Relaxed structures from a DFT study of Hf on Zr's site in free-standing monolayer 1T-ZrSe2

They can include metastable forms and reference structures, such as a clean host or a free molecule. Learned potentials proposed many of the starting structures, and made any amorphous part.

A slab (HfSe72Zr35, charge +2), relaxed in r2SCAN+rVV10:
108
Lattice="22.7573 0 0 -11.3786 19.7084 0 0 0 19" pbc="T T F"
Se -0.016 10.93 7.72
Se 1.901 14.252 7.744
Se -1.915 7.617 7.769
Se 1.925 7.605 7.798
Se 17.055 7.652 7.843
Se -3.838 10.943 7.768
Se 3.819 10.931 7.755
Se 7.602 10.928 7.836
Se 5.706 14.236 7.81
Se -1.93 14.275 7.785
Se 3.789 17.535 7.819
Se -0.028 17.575 7.837
Se 2.069 0.457 7.928
Se 13.251 1.103 7.893
Se 17.086 1.083 7.863
Se 19.003 4.328 7.869
Se 11.345 4.361 7.945
Se 15.168 4.365 7.879
Se 5.727 7.606 7.859
Se 9.478 7.637 7.911
Se 13.261 7.666 7.888
Se 11.38 10.961 7.876
Se 15.149 10.997 7.878
Se 9.472 14.244 7.904
Se 7.591 17.5 7.899
Se -8.085 18.062 7.901
Se 20.966 1.023 7.96
Se 9.422 1.096 8.004
Se 0.12 4.264 7.954
Se 3.763 4.256 8.049
Se 7.557 4.33 8.016
Se 13.273 14.341 7.961
Se -5.729 14.382 7.952
Se -3.916 17.549 8.036
Se 11.269 17.469 8.034
Se 5.623 1.061 8.211
Zr -0.049 6.605 9.322
Zr -1.9 9.845 9.304
Zr 1.896 9.854 9.275
Zr -3.778 13.067 9.316
Zr 0.005 13.131 9.266
Zr 3.774 13.123 9.313
Zr 15.154 -0.002 9.423
Zr 17.075 3.274 9.435
Zr 18.944 6.547 9.405
Zr 3.851 6.63 9.403
Zr 15.168 6.562 9.426
Zr 9.476 9.834 9.443
Zr 17.044 9.838 9.409
Zr 5.7 9.874 9.374
Zr 13.275 9.857 9.449
Zr 7.56 13.124 9.407
Zr 11.338 13.1 9.443
Zr -1.809 16.437 9.381
Zr 1.923 16.417 9.353
Zr 5.667 16.404 9.399
Zr 7.537 19.686 9.44
Zr 11.387 0.016 9.5
Zr 13.289 3.288 9.471
Zr 20.863 3.254 9.475
Zr 7.607 6.564 9.521
Zr 11.393 6.574 9.482
Zr 15.154 13.145 9.485
Zr 7.619 0.02 9.643
Zr 9.507 3.296 9.572
Zr 9.407 16.38 9.562
Zr 13.141 16.397 9.645
Hf 11.286 19.6 9.637
Zr 5.728 3.299 9.656
Zr 1.907 3.513 9.759
Zr -5.473 16.304 9.752
Zr 3.834 0.029 9.996
Se -3.763 8.768 10.918
Se -0.004 8.774 10.878
Se 3.75 8.789 10.928
Se -1.878 12.027 10.873
Se 1.868 12.026 10.858
Se 5.627 12.023 10.938
Se 0.008 15.274 10.911
Se 3.741 15.286 10.928
Se 0.026 2.126 11.042
Se 15.193 2.172 11.005
Se 18.968 2.176 11.014
Se -1.876 5.496 10.958
Se 13.303 5.482 11.027
Se 17.086 5.473 10.986
Se 7.56 8.804 11.006
Se 11.381 8.779 11.02
Se 15.187 8.765 10.993
Se -5.649 12.041 10.96
Se 9.455 12.042 11.003
Se 13.267 12.05 11.022
Se 7.465 15.261 11.033
Se 1.923 18.563 10.985
Se 5.67 18.588 10.992
Se 11.421 2.178 11.078
Se 9.501 5.506 11.09
Se 1.865 5.638 11.097
Se 5.67 5.564 11.095
Se -3.652 15.213 11.086
Se 11.29 15.27 11.119
Se -7.602 15.371 11.052
Se -1.825 18.544 11.075
Se 9.399 18.576 11.114
Se 7.628 2.205 11.201
Se 3.753 2.289 11.28
Se -5.63 18.522 11.264
Se -9.591 18.573 11.264

A slab (HfSe72Zr35, charge +2), relaxed in r2SCAN+rVV10:
108
Lattice="22.7573 0 0 -11.3786 19.7084 0 0 0 19" pbc="T T F"
Se 3.806 10.936 7.741
Se 1.87 7.614 7.819
Se 5.706 7.623 7.789
Se -0.027 10.937 7.781
Se 7.628 10.948 7.779
Se -1.916 14.24 7.838
Se 1.887 14.256 7.768
Se 5.717 14.277 7.797
Se 0 17.539 7.845
Se 1.694 0.427 7.897
Se 9.462 1.088 7.886
Se 13.294 1.106 7.91
Se 7.547 4.334 7.893
Se 11.379 4.367 7.895
Se -1.935 7.614 7.877
Se 17.073 7.642 7.926
Se 9.494 7.655 7.856
Se 13.289 7.668 7.899
Se -3.808 10.933 7.861
Se 11.402 10.999 7.886
Se 15.173 10.966 7.894
Se -5.68 14.242 7.928
Se -3.8 17.506 7.924
Se 3.814 17.578 7.852
Se 11.856 18.025 7.894
Se 5.594 1.042 7.98
Se 17.12 1.099 8.008
Se 3.676 4.27 7.979
Se 18.992 4.337 8.021
Se 15.202 4.365 7.955
Se 13.279 14.341 7.974
Se 9.523 14.386 7.957
Se -7.483 17.459 8.048
Se 7.702 17.549 8.035
Se 0.036 4.266 8.059
Se 20.918 1.067 8.193
Zr 3.842 6.613 9.347
Zr 1.896 9.86 9.3
Zr 5.694 9.852 9.321
Zr 0.018 13.128 9.341
Zr 3.788 13.137 9.286
Zr 7.572 13.075 9.325
Zr 11.396 0.002 9.446
Zr -0.059 6.637 9.418
Zr 7.607 6.555 9.422
Zr 11.383 6.567 9.44
Zr 9.506 9.843 9.416
Zr -1.908 9.879 9.398
Zr -3.77 13.13 9.437
Zr -1.878 16.407 9.427
Zr 1.868 16.421 9.376
Zr 5.601 16.442 9.39
Zr 15.163 0.019 9.514
Zr 5.688 3.264 9.505
Zr 9.477 3.282 9.457
Zr 13.262 3.292 9.485
Zr 15.159 6.577 9.492
Zr 18.944 6.565 9.536
Zr 17.075 9.836 9.463
Zr 13.275 9.86 9.459
Zr -7.547 13.101 9.467
Zr 11.396 13.149 9.491
Zr -3.743 19.693 9.464
Zr 18.932 0.023 9.638
Zr 17.045 3.298 9.578
Zr -5.622 16.384 9.579
Zr 20.825 3.299 9.653
Zr -9.358 16.395 9.661
Zr -7.502 19.613 9.663
Zr 1.884 3.526 9.781
Zr 9.269 16.316 9.752
Hf 22.705 0.029 9.936
Se 3.799 8.782 10.901
Se 7.559 8.778 10.933
Se 1.927 12.032 10.882
Se 5.675 12.035 10.888
Se 3.788 15.282 10.928
Se 7.584 2.181 11.039
Se 11.36 2.179 11.025
Se 5.671 5.509 10.982
Se 9.466 5.481 11.004
Se 13.248 5.486 11.039
Se -3.77 8.802 11.026
Se 0.042 8.791 10.951
Se 11.361 8.77 11.003
Se 15.166 8.779 11.034
Se -5.667 12.043 11.027
Se -1.836 12.025 10.966
Se 9.441 12.047 10.968
Se 13.276 12.051 11.036
Se 0.051 15.292 10.955
Se -1.88 18.594 11.017
Se 1.872 18.57 11.005
Se 3.764 2.156 11.079
Se 15.133 2.183 11.089
Se 17.049 5.504 11.1
Se -1.877 5.556 11.104
Se 1.923 5.647 11.12
Se 7.45 15.224 11.092
Se -7.506 15.277 11.139
Se -3.677 15.265 11.057
Se 11.387 15.369 11.065
Se -5.604 18.569 11.139
Se 5.626 18.551 11.082
Se 18.928 2.204 11.201
Se 9.447 18.543 11.243
Se 0.041 2.246 11.256
Se -9.442 18.587 11.259

A slab (HfSe72Zr35, charge +2), relaxed in r2SCAN+rVV10:
108
Lattice="22.7573 0 0 -11.3786 19.7084 0 0 0 19" pbc="T T F"
Se 1.87 1.077 7.938
Se 5.679 1.085 7.927
Se 9.479 1.087 7.93
Se 13.275 1.088 7.937
Se 17.068 1.086 7.942
Se 20.873 1.077 7.945
Se -0.007 4.369 7.939
Se 3.782 4.367 7.933
Se 7.582 4.37 7.932
Se 11.377 4.371 7.94
Se 15.169 4.37 7.945
Se 18.962 4.367 7.944
Se -1.902 7.649 7.939
Se 17.064 7.65 7.942
Se 1.889 7.651 7.935
Se 5.684 7.653 7.933
Se 9.48 7.653 7.938
Se 13.272 7.652 7.943
Se -3.799 10.935 7.93
Se -0.005 10.935 7.927
Se 3.789 10.938 7.93
Se 7.582 10.94 7.933
Se 11.375 10.938 7.934
Se 15.166 10.937 7.934
Se -5.697 14.224 7.924
Se -1.902 14.223 7.92
Se 1.895 14.225 7.924
Se 5.687 14.228 7.932
Se 9.478 14.23 7.931
Se 13.269 14.228 7.928
Se -7.594 17.511 7.926
Se -3.8 17.51 7.922
Se -0.002 17.512 7.924
Se 3.793 17.513 7.933
Se 7.582 17.512 7.937
Se 11.372 17.533 7.937
Zr 1.89 3.271 9.503
Zr 5.683 3.273 9.495
Zr 9.477 3.275 9.501
Zr 13.271 3.275 9.51
Zr 17.066 3.274 9.512
Zr 20.859 3.271 9.509
Zr -0.005 6.558 9.509
Zr 3.788 6.558 9.501
Zr 7.58 6.559 9.501
Zr 11.374 6.559 9.51
Zr 15.168 6.559 9.513
Zr 18.961 6.558 9.511
Zr -1.901 9.844 9.498
Zr 1.892 9.844 9.498
Zr 5.685 9.844 9.499
Zr 9.478 9.845 9.502
Zr 13.27 9.845 9.506
Zr 17.063 9.844 9.502
Zr -3.798 13.13 9.49
Zr -0.004 13.129 9.488
Zr 3.789 13.13 9.496
Zr 7.582 13.131 9.499
Zr 11.374 13.132 9.495
Zr 15.166 13.131 9.495
Zr -5.696 16.415 9.49
Zr -1.901 16.414 9.486
Zr 1.893 16.414 9.493
Zr 5.687 16.415 9.504
Zr 9.48 16.419 9.501
Zr 13.268 16.419 9.495
Zr -7.596 19.699 9.496
Zr -3.799 19.698 9.491
Zr -0.005 19.698 9.497
Zr 3.79 19.699 9.506
Zr 7.586 19.699 9.508
Hf 11.374 19.699 9.502
Se -0.001 2.157 11.067
Se 3.789 2.177 11.066
Se 7.578 2.177 11.063
Se 11.371 2.177 11.07
Se 15.167 2.177 11.077
Se 18.963 2.178 11.078
Se -1.899 5.461 11.077
Se 1.893 5.459 11.071
Se 5.684 5.461 11.066
Se 9.475 5.462 11.072
Se 13.27 5.464 11.079
Se 17.065 5.464 11.08
Se 3.788 8.749 11.067
Se 7.58 8.75 11.068
Se -3.796 8.753 11.071
Se -0.004 8.752 11.069
Se 11.373 8.752 11.074
Se 15.168 8.753 11.075
Se -5.693 12.039 11.063
Se -1.901 12.038 11.059
Se 1.89 12.037 11.061
Se 5.685 12.035 11.065
Se 9.479 12.037 11.066
Se 13.271 12.039 11.066
Se -7.591 15.323 11.06
Se -3.798 15.321 11.056
Se -0.007 15.319 11.056
Se 3.786 15.319 11.064
Se 7.585 15.321 11.068
Se 11.377 15.32 11.065
Se -9.503 18.613 11.059
Se -5.696 18.603 11.059
Se -1.904 18.601 11.059
Se 1.89 18.601 11.066
Se 5.688 18.603 11.073
Se 9.499 18.613 11.065

A slab (HfSe72Zr35), relaxed in r2SCAN+rVV10:
108
Lattice="22.7573 0 0 -11.3786 19.7084 0 0 0 19" pbc="T T F"
Se 1.881 1.084 7.937
Se 5.687 1.093 7.936
Se 9.48 1.094 7.937
Se 13.274 1.094 7.933
Se 17.071 1.093 7.928
Se 20.88 1.084 7.934
Se 0.002 4.38 7.931
Se 3.791 4.378 7.934
Se 7.585 4.38 7.936
Se 11.377 4.38 7.935
Se 15.17 4.381 7.93
Se 18.969 4.379 7.928
Se -1.895 7.666 7.936
Se 1.897 7.665 7.937
Se 5.689 7.665 7.938
Se 9.481 7.665 7.938
Se 13.274 7.666 7.936
Se 17.069 7.667 7.934
Se 3.793 10.949 7.94
Se 7.586 10.949 7.938
Se 11.379 10.949 7.937
Se -3.792 10.951 7.941
Se 0 10.951 7.941
Se 15.172 10.952 7.939
Se -5.688 14.235 7.943
Se -1.897 14.234 7.944
Se 1.895 14.233 7.941
Se 5.689 14.233 7.936
Se 9.483 14.236 7.934
Se 13.276 14.237 7.936
Se -7.584 17.518 7.937
Se -3.793 17.517 7.942
Se -0.001 17.517 7.94
Se 3.792 17.517 7.934
Se 7.587 17.517 7.93
Se 11.38 17.538 7.937
Zr 3.788 -0.001 9.499
Zr 7.585 0 9.503
Zr 11.379 0 9.501
Zr 15.174 0.001 9.495
Zr 18.97 0.001 9.491
Zr -1.894 3.278 9.492
Zr 1.892 3.28 9.495
Zr 5.685 3.282 9.498
Zr 9.48 3.285 9.5
Zr 13.275 3.285 9.497
Zr 17.068 3.285 9.489
Zr -3.791 6.567 9.496
Zr 0 6.567 9.5
Zr 3.792 6.567 9.5
Zr 7.585 6.568 9.502
Zr 11.379 6.57 9.501
Zr 15.172 6.57 9.497
Zr -5.689 9.853 9.503
Zr -1.897 9.853 9.505
Zr 1.897 9.853 9.504
Zr 5.689 9.854 9.504
Zr 9.482 9.854 9.503
Zr 13.275 9.856 9.502
Zr -7.585 13.14 9.505
Zr -3.793 13.14 9.509
Zr 0.001 13.138 9.508
Zr 3.794 13.139 9.504
Zr 7.587 13.14 9.499
Zr 11.378 13.141 9.499
Zr -9.485 16.426 9.499
Zr -5.692 16.426 9.506
Zr -1.897 16.423 9.508
Zr 1.897 16.424 9.504
Zr 5.691 16.426 9.498
Zr 9.482 16.429 9.496
Hf -11.377 19.706 9.493
Se -0.001 2.168 11.052
Se 3.79 2.19 11.062
Se 7.584 2.191 11.065
Se 11.381 2.191 11.064
Se 15.175 2.191 11.058
Se 18.966 2.189 11.055
Se -1.896 5.468 11.06
Se 1.895 5.468 11.063
Se 5.688 5.473 11.065
Se 9.482 5.474 11.066
Se 13.277 5.474 11.063
Se 17.069 5.471 11.059
Se -3.793 8.755 11.065
Se 0 8.755 11.067
Se 3.793 8.757 11.067
Se 7.586 8.759 11.068
Se 11.379 8.759 11.067
Se 15.172 8.757 11.065
Se -5.692 12.043 11.07
Se -1.896 12.042 11.072
Se 1.898 12.043 11.07
Se 5.692 12.046 11.067
Se 9.483 12.047 11.065
Se 13.273 12.045 11.066
Se -7.591 15.333 11.068
Se -3.794 15.33 11.072
Se 0.002 15.33 11.071
Se 3.796 15.331 11.066
Se 7.589 15.334 11.062
Se 11.377 15.331 11.062
Se -9.503 18.625 11.056
Se -5.695 18.617 11.067
Se -1.897 18.617 11.069
Se 1.9 18.616 11.064
Se 5.695 18.617 11.059
Se 9.5 18.625 11.052

A slab (HfSe72Zr35, charge +1, net moment 1 μB), relaxed in r2SCAN+rVV10:
108
Lattice="22.7573 0 0 -11.3786 19.7084 0 0 0 19" pbc="T T F"
Se 1.874 1.087 7.934
Se 5.685 1.095 7.922
Se 9.486 1.095 7.93
Se 13.28 1.095 7.943
Se 17.071 1.095 7.947
Se 20.875 1.087 7.947
Se -0.004 4.379 7.94
Se 3.786 4.379 7.929
Se 7.588 4.38 7.928
Se 11.383 4.379 7.937
Se 15.175 4.378 7.946
Se 18.966 4.377 7.948
Se -1.898 7.661 7.944
Se 1.892 7.664 7.938
Se 5.687 7.665 7.931
Se 9.484 7.664 7.931
Se 13.279 7.661 7.938
Se 17.07 7.66 7.944
Se -3.792 10.945 7.936
Se -0.001 10.948 7.939
Se 11.38 10.948 7.93
Se 15.173 10.946 7.932
Se 3.791 10.951 7.937
Se 7.585 10.951 7.932
Se -5.689 14.232 7.925
Se -1.894 14.233 7.931
Se 1.897 14.235 7.939
Se 5.688 14.238 7.939
Se 9.48 14.24 7.931
Se 13.273 14.237 7.924
Se -7.588 17.519 7.921
Se -3.791 17.519 7.924
Se 0.004 17.52 7.935
Se 3.795 17.521 7.944
Se 7.584 17.522 7.941
Se 11.374 17.542 7.935
Zr 3.787 0.001 9.487
Zr 7.584 0.001 9.489
Zr 11.379 0 9.502
Zr 15.173 0.001 9.514
Zr 18.969 -0.001 9.511
Zr -1.894 3.279 9.511
Zr 1.892 3.281 9.499
Zr 5.686 3.284 9.488
Zr 9.481 3.285 9.496
Zr 13.275 3.285 9.509
Zr 17.07 3.284 9.514
Zr -3.791 6.567 9.514
Zr 0 6.568 9.509
Zr 3.793 6.568 9.498
Zr 7.585 6.569 9.494
Zr 11.379 6.57 9.501
Zr 15.172 6.57 9.51
Zr -5.689 9.854 9.504
Zr -1.897 9.854 9.507
Zr 1.896 9.853 9.505
Zr 5.689 9.855 9.499
Zr 9.482 9.855 9.495
Zr 13.275 9.855 9.498
Zr -7.586 13.14 9.491
Zr -3.794 13.14 9.495
Zr 0 13.139 9.502
Zr 3.793 13.139 9.505
Zr 7.587 13.14 9.499
Zr 11.378 13.141 9.492
Zr -9.486 16.427 9.488
Zr -5.692 16.426 9.487
Zr -1.898 16.424 9.495
Zr 1.896 16.424 9.506
Zr 5.689 16.425 9.509
Zr 9.482 16.428 9.501
Hf -11.378 19.706 9.497
Se 0.005 2.165 11.062
Se 3.794 2.186 11.057
Se 7.582 2.188 11.057
Se 11.374 2.19 11.068
Se 15.171 2.19 11.078
Se 18.968 2.188 11.078
Se -1.893 5.47 11.077
Se 1.899 5.469 11.067
Se 5.69 5.471 11.059
Se 9.479 5.474 11.063
Se 13.272 5.476 11.073
Se 17.068 5.475 11.079
Se -3.794 8.762 11.074
Se 0.001 8.759 11.073
Se 3.795 8.757 11.066
Se 7.587 8.758 11.062
Se 11.378 8.761 11.064
Se 15.17 8.763 11.07
Se -5.692 12.049 11.062
Se -1.899 12.047 11.067
Se 1.896 12.045 11.069
Se 5.692 12.044 11.067
Se 9.485 12.045 11.061
Se 13.275 12.048 11.059
Se -7.588 15.334 11.054
Se -3.797 15.332 11.057
Se -0.004 15.33 11.066
Se 3.793 15.328 11.072
Se 7.592 15.33 11.069
Se 11.383 15.33 11.059
Se -9.497 18.623 11.051
Se -5.695 18.614 11.053
Se -1.903 18.614 11.061
Se 1.893 18.614 11.073
Se 5.694 18.614 11.077
Se 9.506 18.622 11.063

A slab (HfSe72Zr35, charge +2), relaxed in HSE06:
108
Lattice="22.7534 0 0 -11.3767 19.705 0 0 0 19" pbc="T T F"
Se -1.92 7.636 7.793
Se 1.921 7.633 7.825
Se -3.831 10.945 7.795
Se -0.013 10.944 7.771
Se 3.816 10.948 7.812
Se -1.913 14.272 7.83
Se 1.905 14.258 7.815
Se -8.108 18.053 7.84
Se 2.069 0.416 7.851
Se 13.25 1.103 7.936
Se 17.063 1.086 7.895
Se 18.985 4.34 7.881
Se 15.159 4.367 7.904
Se 5.728 7.628 7.882
Se 9.475 7.645 7.933
Se 13.255 7.666 7.904
Se 17.048 7.656 7.86
Se 7.592 10.935 7.879
Se 11.368 10.956 7.894
Se 15.145 10.992 7.886
Se 5.694 14.239 7.872
Se 9.452 14.234 7.928
Se 3.78 17.534 7.883
Se 7.566 17.495 7.928
Se -0.013 17.572 7.887
Se 20.934 1.035 7.951
Se 9.436 1.097 8.017
Se 0.11 4.295 7.956
Se 3.755 4.287 8.042
Se 7.562 4.345 8.014
Se 11.348 4.365 7.964
Se 13.261 14.324 7.953
Se -5.709 14.371 7.961
Se 11.243 17.449 8.014
Se -3.892 17.533 8.045
Se 5.634 1.069 8.175
Zr -0.057 6.626 9.341
Zr -1.902 9.851 9.341
Zr 1.896 9.864 9.324
Zr -3.772 13.061 9.347
Zr 0.008 13.135 9.327
Zr 3.854 6.649 9.414
Zr 15.161 6.566 9.442
Zr 18.935 6.554 9.42
Zr 17.037 9.841 9.423
Zr 5.699 9.882 9.419
Zr 3.772 13.128 9.384
Zr -1.798 16.438 9.418
Zr 1.924 16.421 9.424
Zr 11.385 0.023 9.54
Zr 15.148 0.006 9.476
Zr 13.283 3.294 9.499
Zr 17.068 3.282 9.456
Zr 20.855 3.265 9.469
Zr 7.606 6.568 9.535
Zr 11.389 6.578 9.498
Zr 9.472 9.835 9.474
Zr 13.271 9.86 9.459
Zr 7.556 13.126 9.454
Zr 11.33 13.097 9.453
Zr 15.15 13.149 9.479
Zr 5.661 16.408 9.457
Zr 7.528 19.691 9.454
Zr 7.618 0.024 9.63
Zr 5.721 3.307 9.63
Zr 9.501 3.301 9.577
Zr 9.395 16.379 9.57
Zr 13.12 16.393 9.613
Hf 11.277 19.593 9.605
Zr 1.901 3.555 9.751
Zr -5.45 16.292 9.754
Zr 3.834 0.031 9.919
Se -3.773 8.769 10.938
Se -0.01 8.775 10.912
Se -1.888 12.026 10.915
Se 1.865 12.025 10.917
Se 0.035 2.13 11.012
Se 15.189 2.19 11.037
Se 18.97 2.185 11.02
Se -1.88 5.496 10.964
Se 13.297 5.491 11.046
Se 17.08 5.481 11.002
Se 3.751 8.785 10.963
Se 7.563 8.797 11.034
Se 11.383 8.78 11.037
Se 15.18 8.77 11.003
Se -5.66 12.044 10.969
Se 5.634 12.021 10.992
Se 9.464 12.043 11.03
Se 13.268 12.056 11.024
Se 0 15.28 10.967
Se 3.744 15.292 10.994
Se -7.609 15.384 11.023
Se 1.915 18.578 11.038
Se 5.678 18.601 11.031
Se 11.407 2.193 11.101
Se 9.494 5.504 11.099
Se 5.666 5.554 11.091
Se 1.865 5.654 11.109
Se -3.653 15.212 11.113
Se 7.476 15.267 11.07
Se 11.295 15.278 11.113
Se -1.844 18.557 11.094
Se 9.403 18.579 11.11
Se 7.608 2.207 11.185
Se 3.74 2.276 11.229
Se -5.65 18.528 11.226
Se -9.578 18.574 11.215

A slab (HfSe72Zr35, charge +2), relaxed in HSE06:
108
Lattice="22.7534 0 0 -11.3767 19.705 0 0 0 19" pbc="T T F"
Se 1.703 0.393 7.835
Se 1.863 7.632 7.832
Se 5.707 7.638 7.811
Se -0.034 10.947 7.807
Se 3.799 10.944 7.776
Se 7.616 10.947 7.814
Se 1.881 14.261 7.81
Se 5.7 14.274 7.839
Se 11.883 18.025 7.843
Se 9.469 1.095 7.912
Se 13.285 1.111 7.95
Se 7.553 4.345 7.909
Se 11.376 4.371 7.931
Se -1.948 7.626 7.889
Se 17.058 7.643 7.948
Se 9.49 7.659 7.887
Se 13.279 7.667 7.929
Se -3.815 10.934 7.88
Se 11.389 10.993 7.911
Se 15.162 10.957 7.909
Se -5.677 14.235 7.934
Se -1.915 14.244 7.865
Se -3.789 17.504 7.936
Se 0 17.542 7.883
Se 3.8 17.578 7.891
Se 5.607 1.049 7.97
Se 17.101 1.101 8.03
Se 3.677 4.297 7.972
Se 18.972 4.345 8.03
Se 15.187 4.367 7.986
Se 13.269 14.324 7.974
Se 9.492 14.374 7.983
Se -7.468 17.445 8.029
Se 0.027 4.291 8.05
Se 7.677 17.533 8.059
Se 20.897 1.072 8.174
Zr 1.886 9.867 9.324
Zr 3.774 13.137 9.328
Zr 3.839 6.629 9.353
Zr 7.601 6.558 9.446
Zr -0.072 6.651 9.421
Zr 9.498 9.843 9.447
Zr -1.918 9.885 9.416
Zr 5.684 9.855 9.355
Zr 0.01 13.131 9.372
Zr 7.554 13.065 9.363
Zr 1.858 16.423 9.419
Zr 5.581 16.441 9.426
Zr 11.39 0.008 9.485
Zr 15.154 0.026 9.547
Zr 5.68 3.271 9.498
Zr 9.468 3.287 9.483
Zr 13.253 3.296 9.522
Zr 11.376 6.569 9.471
Zr 15.149 6.579 9.52
Zr 18.932 6.568 9.548
Zr 17.065 9.836 9.481
Zr 13.265 9.862 9.482
Zr -7.55 13.097 9.467
Zr -3.774 13.129 9.451
Zr 11.384 13.15 9.503
Zr -1.88 16.409 9.454
Zr -3.742 19.695 9.469
Zr 18.921 0.025 9.643
Zr 17.036 3.301 9.595
Zr 20.817 3.304 9.641
Zr -9.344 16.39 9.636
Zr -5.617 16.379 9.573
Zr -7.49 19.6 9.629
Zr 1.879 3.56 9.761
Zr 9.23 16.295 9.777
Hf 22.702 0.027 9.881
Se 3.786 8.781 10.921
Se 1.912 12.031 10.914
Se 5.662 12.032 10.925
Se 3.745 2.152 11.04
Se 7.565 2.183 11.043
Se 5.658 5.507 10.985
Se 9.455 5.484 11.029
Se -3.776 8.803 11.039
Se 0.029 8.792 10.964
Se 7.551 8.777 10.959
Se 11.356 8.775 11.028
Se -5.676 12.047 11.035
Se -1.849 12.026 10.985
Se 9.438 12.049 10.991
Se 13.271 12.059 11.044
Se 0.038 15.292 10.987
Se 3.777 15.283 10.967
Se 11.386 15.383 11.049
Se -1.896 18.597 11.038
Se 1.866 18.575 11.041
Se 11.348 2.186 11.056
Se 15.132 2.189 11.117
Se 13.242 5.492 11.069
Se 17.046 5.505 11.117
Se -1.88 5.553 11.101
Se 1.914 5.658 11.117
Se 15.159 8.784 11.053
Se 7.429 15.216 11.13
Se -7.51 15.28 11.128
Se -3.69 15.266 11.069
Se -5.615 18.569 11.127
Se 5.627 18.558 11.102
Se 0.05 2.245 11.219
Se 18.933 2.206 11.199
Se 9.453 18.543 11.224
Se -9.433 18.585 11.219

A slab (HfSe72Zr35), relaxed in HSE06:
108
Lattice="22.7534 0 0 -11.3767 19.705 0 0 0 19" pbc="T T F"
Se 5.683 1.094 7.947
Se 9.478 1.094 7.943
Se 13.274 1.094 7.943
Se 17.069 1.092 7.946
Se 0.001 4.376 7.946
Se 3.79 4.375 7.946
Se 7.583 4.376 7.943
Se 11.376 4.376 7.941
Se 15.17 4.376 7.941
Se 18.965 4.374 7.944
Se -1.894 7.659 7.938
Se 1.895 7.66 7.939
Se 5.687 7.661 7.938
Se 9.48 7.661 7.937
Se 13.273 7.661 7.936
Se 17.066 7.66 7.936
Se -3.792 10.947 7.93
Se 0.001 10.947 7.931
Se 3.793 10.948 7.933
Se 7.585 10.948 7.934
Se 11.377 10.948 7.934
Se 15.169 10.949 7.933
Se -5.69 14.235 7.934
Se -1.896 14.234 7.93
Se 1.897 14.234 7.932
Se 5.69 14.235 7.937
Se 9.482 14.236 7.939
Se 13.272 14.238 7.939
Se -7.587 17.519 7.945
Se -3.794 17.518 7.939
Se 0 17.518 7.937
Se 3.795 17.518 7.941
Se 7.587 17.517 7.945
Se 11.376 17.53 7.948
Se 1.885 1.088 7.951
Se 20.867 1.088 7.95
Zr 3.789 -0.001 9.511
Zr 7.584 0 9.505
Zr 11.377 -0.001 9.502
Zr 15.17 0.001 9.505
Zr 18.964 0.001 9.509
Zr -1.894 3.279 9.509
Zr 1.891 3.282 9.509
Zr 5.684 3.282 9.507
Zr 9.478 3.283 9.503
Zr 13.272 3.283 9.504
Zr 17.065 3.285 9.503
Zr -3.791 6.566 9.499
Zr 0.001 6.568 9.504
Zr 3.792 6.567 9.501
Zr 7.584 6.567 9.499
Zr 11.377 6.568 9.498
Zr 15.169 6.569 9.499
Zr -5.687 9.852 9.492
Zr -1.896 9.852 9.492
Zr 1.896 9.853 9.494
Zr 5.688 9.853 9.495
Zr 9.481 9.852 9.495
Zr 13.273 9.854 9.494
Zr -7.583 13.137 9.495
Zr -3.792 13.138 9.49
Zr 0.001 13.137 9.49
Zr 3.793 13.138 9.494
Zr 7.585 13.136 9.495
Zr 11.376 13.138 9.497
Zr -9.483 16.421 9.506
Zr -5.69 16.423 9.499
Zr -1.897 16.42 9.496
Zr 1.896 16.421 9.497
Zr 5.689 16.423 9.502
Zr 9.478 16.423 9.508
Hf -11.375 19.701 9.504
Se 0.001 2.175 11.066
Se 3.793 2.19 11.07
Se 7.584 2.188 11.066
Se 11.377 2.188 11.064
Se 15.17 2.19 11.066
Se 18.961 2.189 11.068
Se -1.896 5.474 11.065
Se 1.896 5.475 11.066
Se 5.688 5.476 11.063
Se 9.481 5.475 11.061
Se 13.273 5.475 11.061
Se 17.065 5.475 11.062
Se -3.792 8.76 11.055
Se 0 8.762 11.057
Se 3.792 8.76 11.057
Se 7.584 8.76 11.057
Se 11.377 8.759 11.056
Se 15.171 8.759 11.056
Se -5.687 12.043 11.053
Se -1.896 12.043 11.051
Se 1.895 12.043 11.053
Se 5.688 12.043 11.056
Se 9.48 12.041 11.057
Se 13.274 12.041 11.056
Se -7.585 15.326 11.061
Se -3.791 15.324 11.055
Se 0 15.325 11.055
Se 3.791 15.325 11.059
Se 7.585 15.325 11.063
Se 11.378 15.322 11.064
Se -9.494 18.616 11.067
Se -5.69 18.608 11.066
Se -1.897 18.608 11.061
Se 1.896 18.608 11.062
Se 5.689 18.61 11.067
Se 9.493 18.615 11.066
